Relaxed crystal structures

Sc2B3O (R-3m), relaxed in r2SCAN:
{"group": "R-3m", "cell": {"a": 3.176, "c": 43.733}, "sites": [["Sc", "6c", 0, 0, 0.0407], ["Sc", "6c", 0, 0, 0.1254], ["O", "6c", 0, 0, 0.1908], ["B", "6c", 0, 0, 0.3332], ["B", "6c", 0, 0, 0.2543], ["B", "6c", 0, 0, 0.4132]]}

Sc7B8O3 (P-3m1), relaxed in r2SCAN:
{"group": "P-3m1", "cell": {"a": 3.129, "c": 21.959}, "sites": [["Sc", "1a", 0, 0, 0], ["Sc", "2c", 0, 0, 0.159], ["Sc", "2d", "2/3", "1/3", 0.2812], ["Sc", "2d", "2/3", "1/3", 0.4382], ["B", "2d", "1/3", "2/3", 0.0793], ["B", "2d", "2/3", "1/3", 0.082], ["B", "2c", 0, 0, 0.357], ["B", "2d", "1/3", "2/3", 0.3631], ["O", "2d", "1/3", "2/3", 0.2204], ["O", "1b", 0, 0, 0.5]]}

Sc4BeB3O2 (P-6m2), relaxed in r2SCAN:
{"group": "P-6m2", "cell": {"a": 3.197, "c": 12.236}, "sites": [["Sc", "2g", 0, 0, 0.14], ["Sc", "2i", "2/3", "1/3", 0.3565], ["O", "2h", "1/3", "2/3", 0.2508], ["B", "1c", "1/3", "2/3", 0], ["B", "1e", "2/3", "1/3", 0], ["B", "1b", 0, 0, 0.5], ["Be", "1d", "1/3", "2/3", 0.5]]}

Sc6AlB8O3 (P-3m1), relaxed in r2SCAN:
{"group": "P-3m1", "cell": {"a": 3.1, "c": 21.758}, "sites": [["Al", "1a", 0, 0, 0], ["Sc", "2c", 0, 0, 0.1543], ["Sc", "2d", "2/3", "1/3", 0.2789], ["Sc", "2d", "2/3", "1/3", 0.4375], ["B", "2d", "1/3", "2/3", 0.0723], ["B", "2d", "2/3", "1/3", 0.0753], ["B", "2c", 0, 0, 0.3551], ["B", "2d", "1/3", "2/3", 0.361], ["O", "2d", "1/3", "2/3", 0.2157], ["O", "1b", 0, 0, 0.5]]}

LiSc7B8O4 (P-3m1), relaxed in r2SCAN:
{"group": "P-3m1", "cell": {"a": 3.117, "c": 24.377}, "sites": [["Sc", "1a", 0, 0, 0], ["Sc", "2c", 0, 0, 0.1433], ["Sc", "2d", "2/3", "1/3", 0.2549], ["Sc", "2d", "2/3", "1/3", 0.4004], ["B", "2d", "1/3", "2/3", 0.0717], ["B", "2d", "2/3", "1/3", 0.074], ["B", "2c", 0, 0, 0.3256], ["B", "2d", "1/3", "2/3", 0.3251], ["O", "2d", "1/3", "2/3", 0.1992], ["O", "2d", "1/3", "2/3", 0.4464], ["Li", "1b", 0, 0, 0.5]]}

Sc2CoBe3 (R-3m), relaxed in r2SCAN:
{"group": "R-3m", "cell": {"a": 4.759, "c": 11.852}, "sites": [["Co", "3a", 0, 0, 0], ["Be", "9d", 0.5, 0, 0.5], ["Sc", "6c", 0, 0, 0.3741]]}

Sc8MoB12O3 (P-3m1), relaxed in r2SCAN:
{"group": "P-3m1", "cell": {"a": 3.113, "c": 28.796}, "sites": [["Mo", "1a", 0, 0, 0], ["Sc", "2c", 0, 0, 0.1139], ["Sc", "2d", "2/3", "1/3", 0.2106], ["Sc", "2d", "2/3", "1/3", 0.3318], ["Sc", "2d", "2/3", "1/3", 0.4532], ["B", "2d", "1/3", "2/3", 0.0556], ["B", "2d", "2/3", "1/3", 0.057], ["B", "2c", 0, 0, 0.2689], ["B", "2d", "1/3", "2/3", 0.271], ["B", "2c", 0, 0, 0.3923], ["B", "2d", "1/3", "2/3", 0.3942], ["O", "2d", "1/3", "2/3", 0.1628], ["O", "1b", 0, 0, 0.5]]}

Sc7B8O3 (R-3m), relaxed in r2SCAN:
{"group": "R-3m", "cell": {"a": 3.124, "c": 66.006}, "sites": [["Sc", "3a", 0, 0, 0], ["Sc", "6c", 0, 0, 0.053], ["Sc", "6c", 0, 0, 0.2397], ["Sc", "6c", 0, 0, 0.1873], ["B", "6c", 0, 0, 0.3597], ["B", "6c", 0, 0, 0.3061], ["B", "6c", 0, 0, 0.1199], ["B", "6c", 0, 0, 0.4533], ["O", "6c", 0, 0, 0.4066], ["O", "3b", 0, 0, 0.5]]}

Sc7B8O3 (P-6m2), relaxed in r2SCAN:
{"group": "P-6m2", "cell": {"a": 3.124, "c": 22.133}, "sites": [["Sc", "1a", 0, 0, 0], ["Sc", "2g", 0, 0, 0.1578], ["Sc", "2i", "2/3", "1/3", 0.2793], ["Sc", "2i", "2/3", "1/3", 0.4344], ["B", "2h", "1/3", "2/3", 0.0787], ["B", "2i", "2/3", "1/3", 0.0813], ["B", "2g", 0, 0, 0.3543], ["B", "2h", "1/3", "2/3", 0.3607], ["O", "2h", "1/3", "2/3", 0.2186], ["O", "1b", 0, 0, 0.5]]}
